Relaxed surfaces of TiNi6Ga (P4/mmm)

Miller indices refer to the conventional cell with roughly a = 3.5 Å, c = 7.0 Å. A slab's termination, or an adsorbate's site, needn't be the most stable one. Unless it was free, the lattice is the bulk crystal's, which may come from another functional.

A (001) slab (2 Ga, 12 Ni and 2 Ti atoms), relaxed in PBEsol with the first 8 atoms held:
16
Lattice="3.5553 0 0 0 3.5553 0 0 0 27.008" pbc="T T F"
Ti 0 0 10.864
Ni 1.778 1.778 10.864
Ni 1.778 0 12.631
Ni 0 1.778 12.631
Ga 0 0 14.377
Ni 1.778 1.778 14.377
Ni 1.778 0 16.124
Ni 0 1.778 16.124
Ga 0 0 7.36
Ni 1.778 1.778 7.401
Ni 1.778 0 9.091
Ni 0 1.778 9.091
Ti 0 0 17.915
Ni 1.778 1.778 17.908
Ni 1.778 0 19.597
Ni 0 1.778 19.597

A (112) slab (6 Ga, 36 Ni and 6 Ti atoms), relaxed in PBEsol:
48
Lattice="5.0279 0 0 0 8.6409 0 0 0 24.9343" pbc="T T F"
Ga 2.514 1.373 7.271
Ni 0 1.367 7.425
Ni 1.262 3.516 7.369
Ni 3.766 3.516 7.369
Ti 0 5.684 7.369
Ni 2.514 5.696 7.38
Ni 1.264 7.874 7.445
Ni 3.764 7.874 7.445
Ti 2.514 4.247 9.35
Ni 1.263 2.06 9.402
Ni 3.765 2.06 9.402
Ni 0 4.241 9.378
Ni 1.241 6.403 9.396
Ni 3.787 6.403 9.396
Ga 0 8.56 9.434
Ni 2.514 8.565 9.432
Ti 0 2.775 11.444
Ni 2.514 2.784 11.433
Ni 1.254 4.947 11.437
Ni 3.774 4.947 11.437
Ga 2.514 7.099 11.442
Ni 1.258 0.617 11.458
Ni 3.77 0.617 11.458
Ni 0 7.098 11.459
Ni 0 1.332 13.501
Ti 2.514 1.342 13.49
Ni 1.256 3.5 13.476
Ni 3.772 3.5 13.476
Ga 0 5.658 13.492
Ni 2.514 5.659 13.475
Ni 1.26 7.81 13.497
Ni 3.768 7.81 13.497
Ni 1.251 2.057 15.533
Ni 3.777 2.057 15.533
Ni 0 4.192 15.502
Ga 2.514 4.198 15.5
Ni 1.273 6.355 15.538
Ni 3.755 6.355 15.538
Ti 0 8.511 15.585
Ni 2.514 8.516 15.556
Ni 2.514 2.75 17.509
Ni 1.25 4.883 17.49
Ni 3.778 4.883 17.49
Ni 1.252 0.6 17.565
Ni 3.776 0.6 17.565
Ni 0 7.061 17.555
Ti 2.514 7.074 17.565
Ga 0 2.744 17.663

A (113) slab (12 Ga, 72 Ni and 12 Ti atoms), relaxed in PBEsol:
96
Lattice="5.0279 0 0 0 20.617 0 0 0 24.9828" pbc="T T F"
Ga 0 2.493 7.418
Ni 2.514 2.471 7.514
Ni 1.256 4.552 7.813
Ni 3.772 4.552 7.813
Ni 1.266 14.856 7.857
Ni 3.762 14.856 7.857
Ti 2.514 6.659 8.244
Ti 0 16.894 8.246
Ni 2.514 16.941 8.223
Ni 0 6.634 8.263
Ni 1.251 8.751 8.743
Ni 3.777 8.751 8.743
Ni 1.257 19.028 8.703
Ni 3.771 19.028 8.703
Ga 2.514 0.504 8.949
Ni 0 0.554 8.964
Ga 0 10.866 8.975
Ni 2.514 10.831 9.13
Ni 1.259 2.646 9.53
Ni 3.769 2.646 9.53
Ni 1.251 12.933 9.452
Ni 3.777 12.933 9.452
Ti 0 4.811 9.908
Ni 2.514 4.799 9.919
Ni 0 15.062 9.917
Ti 2.514 15.097 9.887
Ni 1.245 17.214 10.35
Ni 3.783 17.214 10.35
Ni 1.273 6.914 10.367
Ni 3.755 6.914 10.367
Ni 0 9.025 10.825
Ga 2.514 9.022 10.82
Ga 0 19.348 10.769
Ni 2.514 19.33 10.786
Ni 1.261 0.825 11.167
Ni 3.767 0.825 11.167
Ni 1.249 11.131 11.206
Ni 3.779 11.131 11.206
Ni 0 2.954 11.649
Ti 0 13.237 11.606
Ni 2.514 13.249 11.62
Ti 2.514 2.954 11.673
Ni 1.256 15.374 12.046
Ni 3.772 15.374 12.046
Ni 1.261 5.075 12.076
Ni 3.767 5.075 12.076
Ga 0 7.184 12.499
Ni 2.514 7.189 12.51
Ni 0 17.492 12.473
Ga 2.514 17.497 12.484
Ni 1.258 9.307 12.936
Ni 3.77 9.307 12.936
Ni 1.253 19.606 12.907
Ni 3.775 19.606 12.907
Ti 0 1.11 13.31
Ni 2.514 1.109 13.334
Ni 0 11.432 13.363
Ti 2.514 11.443 13.377
Ni 1.253 3.239 13.816
Ni 3.775 3.239 13.816
Ni 1.265 13.549 13.777
Ni 3.763 13.549 13.777
Ga 2.514 5.333 14.214
Ni 0 5.35 14.197
Ga 0 15.658 14.163
Ni 2.514 15.655 14.158
Ni 1.269 7.467 14.633
Ni 3.759 7.467 14.633
Ni 1.241 17.767 14.616
Ni 3.787 17.767 14.616
Ti 0 9.584 15.096
Ni 2.514 9.619 15.066
Ni 0 19.882 15.064
Ti 2.514 19.87 15.075
Ni 1.255 1.417 15.453
Ni 3.773 1.417 15.453
Ni 1.263 11.747 15.531
Ni 3.764 11.747 15.531
Ni 0 13.85 15.853
Ni 2.514 3.51 16.019
Ga 0 3.56 16.034
Ga 2.514 13.814 16.008
Ni 1.263 15.93 16.24
Ni 3.765 15.93 16.24
Ni 1.257 5.653 16.28
Ni 3.771 5.653 16.28
Ti 2.514 7.787 16.737
Ti 0 18.022 16.739
Ni 2.514 18.047 16.72
Ni 0 7.739 16.76
Ni 1.248 9.825 17.126
Ni 3.78 9.825 17.126
Ni 1.258 20.129 17.169
Ni 3.77 20.129 17.169
Ni 0 1.593 17.469
Ga 2.514 1.571 17.565

A (111) slab (10 Ga, 60 Ni and 10 Ti atoms), relaxed in PBEsol:
80
Lattice="5.0279 0 0 0 14.9272 0 0 0 26.5353" pbc="T T F"
Ni 2.514 14.831 7.516
Ti 0 14.858 7.493
Ni 1.247 12.812 7.997
Ni 3.781 12.812 7.997
Ni 1.264 5.305 8.076
Ni 3.764 5.305 8.076
Ga 0 3.25 8.437
Ga 2.514 10.742 8.456
Ni 2.514 3.262 8.593
Ni 0 10.769 8.62
Ni 1.241 1.255 9.094
Ni 3.787 1.255 9.094
Ni 1.269 8.736 9.172
Ni 3.758 8.736 9.172
Ni 2.514 6.666 9.64
Ti 0 6.628 9.705
Ni 0 14.082 9.724
Ti 2.514 14.056 9.723
Ni 1.25 4.516 10.31
Ni 3.778 4.516 10.31
Ni 1.262 11.979 10.344
Ni 3.766 11.979 10.344
Ga 2.514 2.441 10.914
Ni 0 2.451 10.898
Ga 0 9.915 10.924
Ni 2.514 9.93 10.916
Ni 1.255 0.381 11.507
Ni 3.773 0.381 11.507
Ni 1.259 7.847 11.483
Ni 3.769 7.847 11.483
Ti 2.514 5.779 12.035
Ni 0 5.77 12.063
Ti 0 13.226 12.113
Ni 2.514 13.228 12.108
Ni 1.258 3.686 12.658
Ni 3.77 3.686 12.658
Ni 1.259 11.146 12.698
Ni 3.769 11.146 12.698
Ga 0 1.615 13.268
Ni 2.514 1.615 13.268
Ni 0 9.078 13.268
Ga 2.514 9.078 13.268
Ni 1.259 7.011 13.837
Ni 3.769 7.011 13.837
Ni 1.258 14.471 13.877
Ni 3.77 14.471 13.877
Ti 0 4.931 14.423
Ni 2.514 4.929 14.428
Ni 0 12.387 14.472
Ti 2.514 12.378 14.501
Ni 1.255 2.849 15.029
Ni 3.773 2.849 15.029
Ni 1.259 10.31 15.053
Ni 3.769 10.31 15.053
Ni 0 0.779 15.637
Ga 2.514 0.788 15.621
Ga 0 8.242 15.611
Ni 2.514 8.227 15.619
Ni 1.262 6.178 16.191
Ni 3.766 6.178 16.191
Ni 1.25 13.641 16.225
Ni 3.778 13.641 16.225
Ni 0 4.075 16.811
Ti 2.514 4.101 16.813
Ti 0 11.529 16.83
Ni 2.514 11.491 16.895
Ni 1.241 1.975 17.441
Ni 3.787 1.975 17.441
Ni 1.269 9.421 17.364
Ni 3.758 9.421 17.364
Ni 0 7.387 17.916
Ni 2.514 14.895 17.942
Ga 2.514 7.415 18.08
Ga 0 14.907 18.099
Ni 1.247 5.345 18.539
Ni 3.781 5.345 18.539
Ni 1.264 12.852 18.459
Ni 3.764 12.852 18.459
Ti 0 3.299 19.043
Ni 2.514 3.326 19.02
